Relaxed crystal structures

SnIr2Se5 (P2/m), relaxed in r2SCAN+rVV10:
{"group": "P2/m", "cell": {"a": 7.687, "b": 3.765, "c": 12.606, "beta": 101.98}, "sites": [["Sn", "2m", 0.1663, 0, 0.3406], ["Ir", "2m", 0.2495, 0, 0.149], ["Ir", "2n", 0.2548, 0.5, 0.8486], ["Se", "2m", 0.1861, 0, 0.7129], ["Se", "2m", 0.3349, 0, 0.9727], ["Se", "2n", 0.0434, 0.5, 0.1051], ["Se", "2n", 0.2477, 0.5, 0.4754], ["Se", "2n", 0.4616, 0.5, 0.2211]]}

Li2BaSnSe4 (I-42m), relaxed in r2SCAN+rVV10:
{"group": "I-42m", "cell": {"a": 7.114, "c": 8.46}, "sites": [["Sn", "2a", 0, 0, 0], ["Ba", "2b", 0, 0, 0.5], ["Li", "4d", 0, 0.5, 0.25], ["Se", "8i", 0.2048, 0.2048, 0.1731]]}

Li2MgSnSe4 (Pmn21), relaxed in r2SCAN+rVV10:
{"group": "Pmn2_1", "cell": {"a": 8.23, "b": 7.281, "c": 6.768}, "sites": [["Li", "4b", 0.2528, 0.3304, 0], ["Mg", "2a", 0, 0.8435, -0.0042], ["Sn", "2a", 0, 0.1671, 0.501], ["Se", "4b", 0.248, 0.3382, 0.3757], ["Se", "2a", 0, 0.1765, 0.8755], ["Se", "2a", 0, 0.8397, 0.3772]]}

Li2ZnSnSe4 (Pc), relaxed in r2SCAN+rVV10:
{"group": "Pn", "cell": {"a": 8.31, "b": 7.026, "c": 6.696, "beta": 89.96}, "sites": [["Zn", "2a", 0.25, 0.3253, 0], ["Li", "2a", 0.7453, 0.3347, -0.0017], ["Li", "2a", 0.0005, 0.84, -0.0038], ["Sn", "2a", -0.0022, 0.1724, 0.4998], ["Se", "2a", 0.2504, 0.329, 0.3666], ["Se", "2a", 0.7484, 0.3449, 0.3771], ["Se", "2a", 0.0015, 0.1815, 0.8795], ["Se", "2a", 0.993, 0.8313, 0.3758]]}

Li2MgSnSe4 (Pc), relaxed in r2SCAN+rVV10:
{"group": "Pn", "cell": {"a": 8.403, "b": 7.171, "c": 6.765, "beta": 89.82}, "sites": [["Mg", "2a", 0.25, 0.3281, 0], ["Li", "2a", 0.7437, 0.3301, 0.0006], ["Li", "2a", -0.0023, 0.8427, -0.0041], ["Sn", "2a", -0.0026, 0.1704, 0.5017], ["Se", "2a", 0.2468, 0.3336, 0.3813], ["Se", "2a", 0.7494, 0.3325, 0.3763], ["Se", "2a", 0.9936, 0.1774, 0.8765], ["Se", "2a", 1.0002, 0.8389, 0.3738]]}

Li2BeSnSe4 (Pc), relaxed in r2SCAN+rVV10:
{"group": "Pn", "cell": {"a": 8.211, "b": 6.794, "c": 6.539, "beta": 90.38}, "sites": [["Be", "2a", 0.25, 0.323, 0], ["Li", "2a", 0.7481, 0.3402, -0.0051], ["Li", "2a", 0.0038, 0.8349, 0], ["Sn", "2a", -0.002, 0.1747, 0.5006], ["Se", "2a", 0.2527, 0.3184, 0.3439], ["Se", "2a", 0.7482, 0.3656, 0.3831], ["Se", "2a", 0.0177, 0.1902, 0.8898], ["Se", "2a", 0.9782, 0.8182, 0.3852]]}

Al2SnSe4 (Cccm), relaxed in r2SCAN+rVV10:
{"group": "Cccm", "cell": {"a": 6.205, "b": 10.685, "c": 10.716}, "sites": [["Sn", "4a", 0, 0, 0.25], ["Al", "8l", -0.0015, 0.2608, 0], ["Se", "8l", 0.2337, 0.0796, 0], ["Se", "8k", 0.25, 0.75, 0.1713]]}

Al2SnSiSe6 (P1), relaxed in r2SCAN+rVV10:
{"group": "P1", "cell": {"a": 6.766, "b": 6.554, "c": 6.392, "alpha": 97.67, "beta": 104.8, "gamma": 97.36}, "sites": [["Sn", "1a", 0.584, 0.443, 0.65], ["Al", "1a", 0.0114, -0.0261, 0.8353], ["Al", "1a", 0.5783, 0.0993, 0.1052], ["Si", "1a", -0.1444, 0.681, 0.2627], ["Se", "1a", 0.6668, 0.062, 0.7649], ["Se", "1a", 0.5353, 0.7599, 0.2016], ["Se", "1a", -0.0331, 0.6316, 0.949], ["Se", "1a", 0.2697, 0.2315, 0.0785], ["Se", "1a", -0.1541, 0.359, 0.3826], ["Se", "1a", 0.1195, -0.101, 0.5102]]}

LiAlSnSe4 (I-4), relaxed in r2SCAN+rVV10:
{"group": "I-4", "cell": {"a": 5.843, "c": 10.693}, "sites": [["Li", "2a", 0, 0, 0], ["Sn", "2b", 0, 0, 0.5], ["Al", "2d", 0, 0.5, 0.75], ["Se", "8g", 0.2485, 0.2527, 0.1394]]}

Li2MgSnSe4 (P2/m), relaxed in r2SCAN+rVV10:
{"group": "P2/m", "cell": {"a": 6.671, "b": 3.87, "c": 6.768, "beta": 108.93}, "sites": [["Sn", "1a", 0, 0, 0], ["Mg", "1e", 0.5, 0.5, 0], ["Li", "1f", 0, 0.5, 0.5], ["Li", "1g", 0.5, 0, 0.5], ["Se", "2m", 0.7551, 0, 0.2365], ["Se", "2n", 0.2509, 0.5, 0.2488]]}

Li2MgSnSe4 (I-42m), relaxed in r2SCAN+rVV10:
{"group": "I-42m", "cell": {"a": 5.818, "c": 11.891}, "sites": [["Mg", "2a", 0, 0, 0], ["Sn", "2b", 0, 0, 0.5], ["Li", "4d", 0, 0.5, 0.25], ["Se", "8i", 0.2532, 0.2532, 0.1283]]}
